Relaxed point defects in NaTl4In5Se10 (R-3m)

Each is one defect in a periodic cell, named by the atoms that it adds and removes. Nearby atoms may have rearranged, and its site needn't be the most stable one. Unless it was free, the lattice is the bulk crystal's, which may come from another functional.

In in place of one Se atom (In81Na16Se159Tl64, charge +1), relaxed in r2SCAN+rVV10:
320
Lattice="-16.0401 0 0 -8.02 -13.8911 0 -8.02 4.6304 37.4284" pbc="T T T"
Na -10.023 -10.419 -0.001
Na -6.018 -10.417 -0.004
Na -12.027 -6.947 -0.002
Na -8.021 -6.946 -0.004
Na -18.044 -3.475 0.002
Na -14.03 -3.477 0.005
Na -10.022 -3.477 -0.002
Na -16.038 -0.001 0.004
Se -20.051 -11.574 1.878
Se -16.039 -11.572 1.864
Se -12.024 -11.573 1.876
Se -8.016 -11.571 1.888
Se -18.044 -8.101 1.877
Se -14.03 -8.101 1.88
Se -10.019 -8.102 1.894
Se -6.015 -8.101 1.892
Se -16.036 -4.634 1.888
Se -12.021 -4.634 1.892
Se -8.017 -4.639 1.888
Se -4.011 -4.633 1.888
Se -14.029 -1.16 1.884
Se -10.023 -1.159 1.873
Se -6.012 -1.158 1.87
Se -2.003 -1.16 1.883
In -22.057 -12.739 3.415
In -18.046 -12.74 3.399
In -14.039 -12.74 3.397
In -10.027 -12.737 3.414
In -20.051 -9.265 3.413
In -16.043 -9.269 3.402
In -12.031 -9.265 3.414
In -8.021 -9.264 3.429
In -18.049 -5.797 3.416
In -14.035 -5.797 3.421
In -10.024 -5.793 3.433
In -6.018 -5.792 3.431
In -16.042 -2.321 3.417
In -12.029 -2.321 3.417
In -8.021 -2.318 3.406
In -4.015 -2.32 3.414
Se -18.047 -10.435 4.931
Se -14.043 -10.436 4.931
Se -16.047 -6.965 4.945
Se -18.05 -3.485 4.946
Se -14.041 -3.484 4.948
Se -10.019 -3.465 4.945
Se -6.028 -3.465 4.943
Se -16.046 -0.007 4.945
Se -12.03 -0.006 4.94
Se -8.024 0.003 4.931
Se -4.019 -0.005 4.937
Se -22.052 -10.43 4.95
Se -10.035 -10.431 4.951
Se -20.05 -6.959 4.953
Se -12.038 -6.959 4.956
Se -8.023 -6.954 4.965
Tl -24.058 -11.582 7.207
Tl -20.035 -11.583 7.215
Tl -16.04 -11.59 7.186
Tl -12.044 -11.583 7.214
Tl -22.047 -8.118 7.237
Tl -18.043 -8.141 7.213
Tl -14.037 -8.139 7.206
Tl -10.034 -8.118 7.241
Tl -16.043 -4.658 7.201
Tl -20.069 -4.642 7.202
Tl -12.014 -4.638 7.205
Tl -8.02 -4.628 7.234
Tl -18.052 -1.163 7.191
Tl -14.031 -1.161 7.196
Tl -10.011 -1.147 7.213
Tl -6.024 -1.148 7.216
Se -24.058 -9.278 9.529
Se -12.033 -9.286 9.547
Se -22.063 -5.801 9.53
Se -18.092 -5.832 9.459
Se -13.99 -5.834 9.458
Se -10.016 -5.8 9.525
Se -20.066 -2.32 9.496
Se -16.041 -2.335 9.476
Se -12.013 -2.314 9.493
Se -8.018 -2.311 9.532
Se -18.056 1.15 9.516
Se -14.027 1.151 9.519
Se -20.048 -9.291 9.551
Se -16.035 -9.314 9.559
Se -10.007 1.174 9.559
Se -6.035 1.17 9.556
In -10.028 -10.428 11.049
In -16.044 -7.021 10.969
In -8.023 -6.957 11.047
In -18.065 -3.518 10.961
In -14.021 -3.518 10.953
In -10.026 -3.482 11.043
In -6.02 -3.484 11.048
In -16.045 -0.019 10.996
In -12.012 -0.011 11.022
In -4.032 -0.015 11.019
In -22.061 -10.429 11.056
In -18.055 -10.429 11.111
In -14.032 -10.428 11.116
In -20.06 -6.966 11.053
In -12.026 -6.965 11.051
In -8.023 -0.011 11.087
Se -16.047 -4.78 12.418
Se -18.037 -1.204 12.54
Se -14.054 -1.206 12.535
Se -24.071 -11.621 12.576
Se -20.099 -11.623 12.613
Se -12.006 -11.621 12.601
Se -22.072 -8.113 12.592
Se -18.081 -8.121 12.608
Se -14.005 -8.112 12.628
Se -10.021 -8.113 12.587
Se -20.042 -4.64 12.56
Se -12.05 -4.638 12.551
Se -8.027 -4.638 12.581
Se -10.044 -1.183 12.594
Se -6.006 -1.179 12.592
Se -16.051 -11.603 12.651
Tl -16.033 -2.525 14.407
Tl -22.049 -5.773 14.842
Tl -10.039 -5.777 14.836
Tl -18.014 1.106 14.807
Tl -14.08 1.099 14.815
Tl -24.065 -9.276 14.854
Tl -20.069 -9.266 14.858
Tl -12.008 -9.284 14.851
Tl -16.037 -9.219 14.874
Tl -17.987 -5.696 14.871
Tl -14.102 -5.685 14.856
Tl -20.007 -2.306 14.886
Tl -12.074 -2.308 14.882
Tl -8.018 -2.313 14.85
Tl -10.075 1.138 14.892
Tl -5.957 1.14 14.899
In -16.076 -0.768 16.824
Se -20.03 -6.886 17.142
Se -12.051 -6.893 17.132
Se -25.994 -10.478 17.218
Se -22.119 -10.469 17.205
Se -18.044 -10.4 17.157
Se -14.029 -10.398 17.157
Se -24.059 -6.934 17.15
Se -16.038 -6.891 17.175
Se -22.026 -3.442 17.177
Se -10.043 -3.442 17.163
Se -17.936 -3.28 17.199
Se -14.142 -3.286 17.193
Se -19.942 -0.01 17.248
Se -12.124 -0.003 17.235
Se -8.015 0.024 17.166
In -20.048 -11.562 18.688
In -12.036 -11.564 18.694
In -16.039 -11.548 18.7
In -22.046 -8.067 18.679
In -18.046 -8.078 18.683
In -14.037 -8.077 18.683
In -10.04 -8.067 18.675
In -20.074 -4.61 18.727
In -16.042 -4.589 18.732
In -12.015 -4.607 18.705
In -8.022 -4.616 18.694
In -10.023 -1.129 18.692
In -6.022 -1.129 18.699
In -24.061 -11.353 18.935
In -13.976 -1.178 19.034
In -18.116 -1.184 19.072
Se -20.061 -9.243 20.196
Se -16.044 -9.23 20.223
Se -12.025 -9.238 20.2
Se -22.066 -5.78 20.221
Se -18.069 -5.758 20.204
Se -14.017 -5.755 20.198
Se -10.03 -5.776 20.211
Se -8.028 -2.298 20.206
Se -10.032 1.174 20.227
Se -6.018 1.171 20.233
Se -24.063 -9.104 20.322
Se -20.141 -2.346 20.343
Se -11.954 -2.344 20.324
Se -18.007 1.226 20.309
Se -14.085 1.222 20.298
Se -16.045 -2.391 20.508
Tl -18.051 -10.396 22.524
Tl -14.025 -10.395 22.526
Tl -20.058 -6.924 22.542
Tl -16.038 -6.909 22.536
Tl -12.025 -6.919 22.535
Tl -8.02 0.003 22.531
Tl -26.072 -10.355 22.611
Tl -22.04 -10.365 22.607
Tl -24.066 -6.865 22.634
Tl -22.116 -3.499 22.629
Tl -18.071 -3.512 22.638
Tl -13.997 -3.508 22.629
Tl -9.971 -3.496 22.619
Tl -20.06 0.029 22.615
Tl -16.033 0.02 22.608
Tl -12.019 0.02 22.6
Se -18.038 -8.082 24.81
Se -14.026 -8.082 24.814
Se -16.031 -4.615 24.839
Se -22.052 -1.154 24.832
Se -14.024 -1.151 24.844
Se -10.019 -1.154 24.83
Se -18.042 -1.15 24.839
Se -20.04 2.335 24.829
Se -16.034 2.345 24.843
Se -12.025 2.331 24.826
Se -8.012 2.327 24.803
Se -26.059 -8.07 24.861
Se -22.053 -8.072 24.852
Se -24.057 -4.619 24.925
Se -20.079 -4.638 24.867
Se -11.99 -4.637 24.875
In -16.035 -9.251 26.338
In -20.042 -9.251 26.362
In -28.072 -9.249 26.371
In -24.057 -9.249 26.383
In -26.064 -5.781 26.442
In -22.049 -5.783 26.435
In -18.04 -5.788 26.371
In -14.031 -5.787 26.374
In -24.059 -2.303 26.408
In -20.047 -2.307 26.375
In -16.037 -2.308 26.381
In -12.024 -2.307 26.379
In -22.055 1.172 26.354
In -18.042 1.167 26.374
In -14.029 1.167 26.374
In -10.019 1.171 26.353
Se -26.069 -10.416 27.892
Se -22.046 -10.414 27.889
Se -18.035 -10.411 27.867
Se -14.043 -10.413 27.872
Se -24.057 -6.96 27.941
Se -20.033 -6.957 27.904
Se -16.04 -6.951 27.879
Se -12.046 -6.954 27.913
Se -18.044 -3.474 27.89
Se -14.037 -3.472 27.893
Se -22.041 -3.448 27.93
Se -10.036 -3.447 27.936
Se -20.055 0.011 27.883
Se -16.039 0.006 27.892
Se -12.024 0.012 27.886
Se -8.02 0.016 27.877
Tl -26.071 -8.109 30.217
Tl -22.043 -8.109 30.22
Tl -18.031 -8.11 30.21
Tl -14.048 -8.111 30.211
Tl -24.057 -4.623 30.215
Tl -20.042 -4.632 30.211
Tl -16.04 -4.639 30.194
Tl -12.038 -4.629 30.213
Tl -18.047 -1.156 30.194
Tl -14.028 -1.154 30.195
Tl -22.054 -1.138 30.213
Tl -10.021 -1.136 30.217
Tl -20.057 2.32 30.196
Tl -16.036 2.322 30.197
Tl -12.018 2.322 30.196
Tl -8.021 2.327 30.209
Se -28.069 -9.259 32.479
Se -24.052 -9.257 32.469
Se -20.034 -9.258 32.481
Se -16.033 -9.263 32.488
Se -26.056 -5.784 32.472
Se -22.047 -5.784 32.472
Se -18.033 -5.791 32.478
Se -14.033 -5.79 32.475
Se -24.051 -2.308 32.475
Se -20.045 -2.311 32.467
Se -16.032 -2.315 32.464
Se -12.019 -2.31 32.468
Se -22.05 1.169 32.481
Se -18.041 1.162 32.464
Se -14.022 1.163 32.466
Se -10.014 1.169 32.482
In -28.067 -6.944 34.004
In -24.055 -6.945 34.001
In -20.044 -6.946 34.007
In -16.035 -6.946 34.013
In -26.061 -3.471 34.003
In -22.049 -3.472 34.004
In -18.04 -3.473 33.998
In -14.031 -3.473 33.998
In -24.055 0.004 34.011
In -20.045 0.001 34.001
In -16.036 0.001 33.991
In -12.025 0.002 34.002
In -22.051 3.472 34.018
In -18.04 3.472 34
In -14.029 3.472 34.001
In -10.018 3.472 34.02
Se -30.075 -8.105 35.545
Se -26.067 -8.106 35.532
Se -22.057 -8.107 35.535
Se -18.045 -8.106 35.546
Se -28.074 -4.631 35.534
Se -24.062 -4.632 35.534
Se -20.049 -4.633 35.537
Se -16.042 -4.63 35.536
Se -26.068 -1.162 35.538
Se -22.054 -1.162 35.538
Se -18.044 -1.162 35.529
Se -14.039 -1.161 35.527
Se -20.045 2.308 35.54
Se -16.041 2.309 35.53
Se -12.035 2.309 35.541
Se -24.058 2.308 35.553
Na -24.064 -9.26 37.415
Na -20.051 -9.26 37.423
Na -26.072 -5.785 37.416
Na -22.057 -5.786 37.419
Na -24.062 -2.314 37.422
Na -12.036 -2.313 37.421
Na -14.037 1.156 37.423
Na -20.051 4.631 37.423

In in place of one Se atom (In81Na16Se159Tl64, charge +3), relaxed in r2SCAN+rVV10:
320
Lattice="-16.0401 0 0 -8.02 -13.8911 0 -8.02 4.6304 37.4284" pbc="T T T"
Se -20.046 -11.568 1.901
Se -16.039 -11.571 1.905
Se -12.032 -11.568 1.899
Se -8.018 -11.568 1.897
Se -18.044 -8.098 1.904
Se -14.034 -8.098 1.905
Se -10.022 -8.093 1.904
Se -6.014 -8.093 1.907
Se -16.039 -4.628 1.899
Se -12.023 -4.626 1.906
Se -8.018 -4.624 1.918
Se -4.013 -4.625 1.907
Se -14.032 -1.153 1.895
Se -10.02 -1.156 1.908
Se -6.016 -1.156 1.906
Se -2.005 -1.153 1.897
In -22.058 -12.734 3.422
In -18.05 -12.732 3.428
In -14.036 -12.733 3.426
In -10.029 -12.731 3.421
In -20.053 -9.259 3.428
In -16.045 -9.258 3.429
In -12.03 -9.259 3.426
In -8.025 -9.257 3.429
In -18.048 -5.784 3.426
In -14.038 -5.784 3.425
In -10.025 -5.787 3.44
In -6.021 -5.784 3.441
In -16.042 -2.312 3.421
In -12.034 -2.313 3.43
In -8.021 -2.315 3.442
In -4.013 -2.311 3.431
Se -22.062 -10.422 4.963
Se -18.047 -10.417 4.976
Se -14.042 -10.417 4.971
Se -10.03 -10.422 4.965
Se -8.026 -6.955 4.988
Se -20.055 -6.945 4.966
Se -16.045 -6.947 4.972
Se -12.037 -6.946 4.966
Se -18.047 -3.471 4.963
Se -14.044 -3.472 4.965
Se -10.04 -3.469 4.986
Se -6.01 -3.467 4.99
Se -16.047 0.001 4.956
Se -12.038 0.001 4.967
Se -8.025 0.002 4.967
Se -4.013 0.004 4.966
Tl -24.063 -11.578 7.208
Tl -20.051 -11.572 7.212
Tl -16.039 -11.578 7.204
Tl -12.032 -11.571 7.214
Tl -22.045 -8.107 7.219
Tl -18.05 -8.094 7.204
Tl -14.033 -8.097 7.198
Tl -10.038 -8.109 7.221
Tl -20.036 -4.634 7.222
Tl -16.041 -4.629 7.213
Tl -12.045 -4.634 7.22
Tl -8.021 -4.628 7.231
Tl -18.044 -1.15 7.205
Tl -14.043 -1.151 7.205
Tl -10.025 -1.14 7.217
Tl -6.016 -1.137 7.222
Se -24.059 -9.251 9.533
Se -22.042 -5.786 9.54
Se -10.033 -5.788 9.539
Se -20.049 -2.308 9.538
Se -12.025 -2.309 9.531
Se -8.018 -2.297 9.536
Se -18.043 -12.696 9.588
Se -14.032 -12.691 9.593
Se -20.022 -9.272 9.587
Se -16.033 -9.253 9.569
Se -12.056 -9.269 9.591
Se -18.011 -5.798 9.594
Se -14.061 -5.799 9.592
Se -16.04 -2.32 9.556
Se -18.056 1.168 9.557
Se -14.025 1.169 9.555
In -22.054 -10.396 11.043
In -10.029 -10.396 11.041
In -18.063 -3.48 11.046
In -14.02 -3.479 11.038
In -16.043 0.004 11.024
In -12.014 -0.003 11.041
In -4.03 -0.004 11.047
In -18.016 -10.396 11.083
In -14.06 -10.399 11.099
In -16.04 -6.972 11.098
In -20.056 -6.94 11.08
In -12.024 -6.938 11.082
In -8.021 -6.937 11.053
In -10.021 -3.472 11.052
In -6.022 -3.471 11.052
In -8.02 -0.005 11.079
Se -24.065 -11.57 12.588
Se -16.049 -11.583 12.643
Se -22.065 -8.104 12.6
Se -18.057 -8.101 12.646
Se -14.032 -8.097 12.65
Se -10.022 -8.106 12.603
Se -20.057 -4.624 12.6
Se -12.034 -4.622 12.6
Se -8.024 -4.63 12.587
Se -18.052 -1.16 12.596
Se -14.037 -1.161 12.587
Se -10.034 -1.162 12.598
Se -6.014 -1.163 12.602
Se -20.129 -11.619 12.672
Se -11.959 -11.619 12.679
Se -16.044 -4.545 12.676
Tl -16.041 -2.315 14.635
Tl -18.043 1.16 14.645
Tl -14.037 1.16 14.628
Tl -20.068 -9.265 14.886
Tl -16.043 -9.262 14.906
Tl -12.011 -9.266 14.891
Tl -24.058 -9.236 14.876
Tl -22.066 -5.78 14.864
Tl -18.053 -5.769 14.886
Tl -14.03 -5.763 14.892
Tl -10.017 -5.781 14.86
Tl -20.073 -2.325 14.879
Tl -12.01 -2.322 14.877
Tl -8.019 -2.324 14.865
Tl -10.039 1.145 14.886
Tl -6.005 1.144 14.885
In -16.028 -0.014 16.842
Se -20.042 -6.948 17.149
Se -12.037 -6.949 17.136
Se -26.011 -10.485 17.17
Se -22.106 -10.488 17.178
Se -18.048 -10.421 17.169
Se -14.03 -10.42 17.162
Se -24.057 -6.952 17.178
Se -16.039 -6.941 17.161
Se -22.044 -3.466 17.187
Se -10.029 -3.467 17.18
Se -18.01 -3.387 17.179
Se -14.065 -3.389 17.174
Se -19.961 -0.013 17.177
Se -12.116 -0.011 17.183
Se -8.018 0.007 17.157
In -20.047 -11.575 18.693
In -16.04 -11.574 18.71
In -12.035 -11.576 18.683
In -22.044 -8.073 18.697
In -18.043 -8.106 18.705
In -14.039 -8.107 18.703
In -10.042 -8.075 18.688
In -20.075 -4.664 18.704
In -12.011 -4.662 18.691
In -24.062 -4.634 18.739
In -16.04 -4.638 18.685
In -9.99 -1.168 18.703
In -6.052 -1.166 18.705
In -24.062 -11.34 18.909
In -18.256 -1.28 18.922
In -13.826 -1.282 18.922
Se -20.081 -9.274 20.203
Se -16.044 -9.265 20.227
Se -12.009 -9.275 20.195
Se -22.057 -5.798 20.235
Se -18.052 -5.766 20.201
Se -14.032 -5.769 20.197
Se -10.037 -5.801 20.225
Se -16.043 -2.253 20.177
Se -8.023 -2.318 20.238
Se -17.987 1.121 20.174
Se -14.1 1.119 20.179
Se -10.049 1.133 20.206
Se -5.996 1.135 20.203
Se -24.066 -9.148 20.318
Se -20.152 -2.38 20.329
Se -11.931 -2.385 20.327
Tl -20.042 -6.951 22.55
Tl -12.035 -6.953 22.546
Tl -26.078 -10.433 22.598
Tl -22.039 -10.437 22.594
Tl -18.048 -10.42 22.557
Tl -14.028 -10.421 22.554
Tl -24.061 -6.885 22.628
Tl -16.037 -6.941 22.557
Tl -22.109 -3.511 22.632
Tl -18.019 -3.482 22.603
Tl -14.05 -3.483 22.602
Tl -9.968 -3.514 22.631
Tl -20.04 0.023 22.601
Tl -16.039 -0.002 22.628
Tl -12.036 0.02 22.596
Tl -8.016 0.003 22.551
Se -26.063 -8.111 24.804
Se -22.048 -8.113 24.8
Se -18.036 -8.105 24.809
Se -14.034 -8.107 24.814
Se -20.034 -4.628 24.805
Se -16.035 -4.632 24.825
Se -12.032 -4.632 24.804
Se -22.04 -1.154 24.801
Se -18.04 -1.16 24.829
Se -14.029 -1.16 24.823
Se -10.028 -1.155 24.8
Se -20.047 2.316 24.823
Se -16.035 2.317 24.826
Se -12.026 2.315 24.82
Se -8.013 2.321 24.809
Se -24.055 -4.633 24.86
In -28.073 -9.265 26.365
In -24.059 -9.263 26.364
In -20.041 -9.266 26.36
In -16.04 -9.265 26.36
In -26.073 -5.799 26.38
In -22.045 -5.797 26.375
In -18.039 -5.798 26.363
In -14.036 -5.796 26.365
In -24.056 -2.31 26.373
In -20.048 -2.319 26.367
In -16.035 -2.324 26.38
In -12.03 -2.321 26.363
In -22.055 1.158 26.361
In -18.048 1.158 26.378
In -14.029 1.155 26.376
In -10.021 1.16 26.36
Se -26.066 -10.418 27.876
Se -22.054 -10.419 27.871
Se -18.044 -10.425 27.876
Se -14.04 -10.425 27.875
Se -24.061 -6.959 27.872
Se -20.052 -6.953 27.862
Se -16.04 -6.955 27.878
Se -12.034 -6.954 27.87
Se -22.049 -3.475 27.871
Se -18.048 -3.484 27.875
Se -14.031 -3.484 27.877
Se -10.031 -3.474 27.868
Se -20.057 -0.007 27.876
Se -16.042 -0.005 27.875
Se -12.023 -0.008 27.872
Se -8.023 -0.008 27.861
Tl -26.064 -8.107 30.211
Tl -22.056 -8.108 30.21
Tl -18.045 -8.106 30.207
Tl -14.036 -8.107 30.21
Tl -24.059 -4.632 30.207
Tl -20.049 -4.633 30.209
Tl -16.037 -4.633 30.204
Tl -12.029 -4.632 30.21
Tl -22.054 -1.16 30.21
Tl -18.045 -1.161 30.205
Tl -14.033 -1.161 30.205
Tl -10.025 -1.162 30.21
Tl -20.048 2.313 30.204
Tl -16.039 2.313 30.205
Tl -12.029 2.312 30.203
Tl -8.02 2.311 30.207
Se -28.063 -9.259 32.464
Se -24.054 -9.261 32.468
Se -20.046 -9.261 32.464
Se -16.034 -9.263 32.463
Se -26.058 -5.786 32.466
Se -22.049 -5.788 32.469
Se -18.04 -5.787 32.463
Se -14.026 -5.787 32.467
Se -24.054 -2.316 32.464
Se -20.044 -2.315 32.468
Se -16.034 -2.313 32.465
Se -12.023 -2.316 32.468
Se -22.05 1.158 32.465
Se -18.036 1.157 32.469
Se -14.03 1.158 32.466
Se -10.019 1.157 32.469
In -28.065 -6.949 33.999
In -24.059 -6.946 34.002
In -20.044 -6.949 33.998
In -16.039 -6.946 33.998
In -26.059 -3.474 34.001
In -22.054 -3.473 34.001
In -18.038 -3.475 34
In -14.035 -3.473 34.001
In -24.055 -0.004 33.999
In -20.047 0 34.001
In -16.034 -0.003 34.001
In -12.03 -0.002 34.001
In -22.048 3.47 33.999
In -18.044 3.471 34.002
In -14.03 3.47 34.001
In -10.025 3.472 33.999
Se -30.08 -8.108 35.53
Se -26.066 -8.108 35.536
Se -22.058 -8.107 35.532
Se -18.045 -8.108 35.532
Se -28.073 -4.634 35.531
Se -24.061 -4.635 35.538
Se -20.052 -4.634 35.531
Se -16.042 -4.636 35.535
Se -26.068 -1.162 35.533
Se -22.055 -1.162 35.535
Se -18.048 -1.163 35.534
Se -14.036 -1.163 35.537
Se -24.062 2.312 35.529
Se -20.051 2.31 35.537
Se -16.043 2.31 35.534
Se -12.031 2.31 35.535
Na -20.052 -9.26 37.422
Na -16.042 -9.26 37.421
Na -26.067 -5.787 37.422
Na -22.057 -5.787 37.422
Na -18.047 -5.786 37.422
Na -14.036 -5.786 37.422
Na -24.061 -2.314 37.422
Na -20.051 -2.314 37.424
Na -16.041 -2.314 37.424
Na -12.031 -2.315 37.424
Na -22.055 1.158 37.423
Na -18.045 1.158 37.425
Na -14.037 1.158 37.424
Na -10.027 1.158 37.422
Na -20.05 4.63 37.423
Na -16.04 4.63 37.424
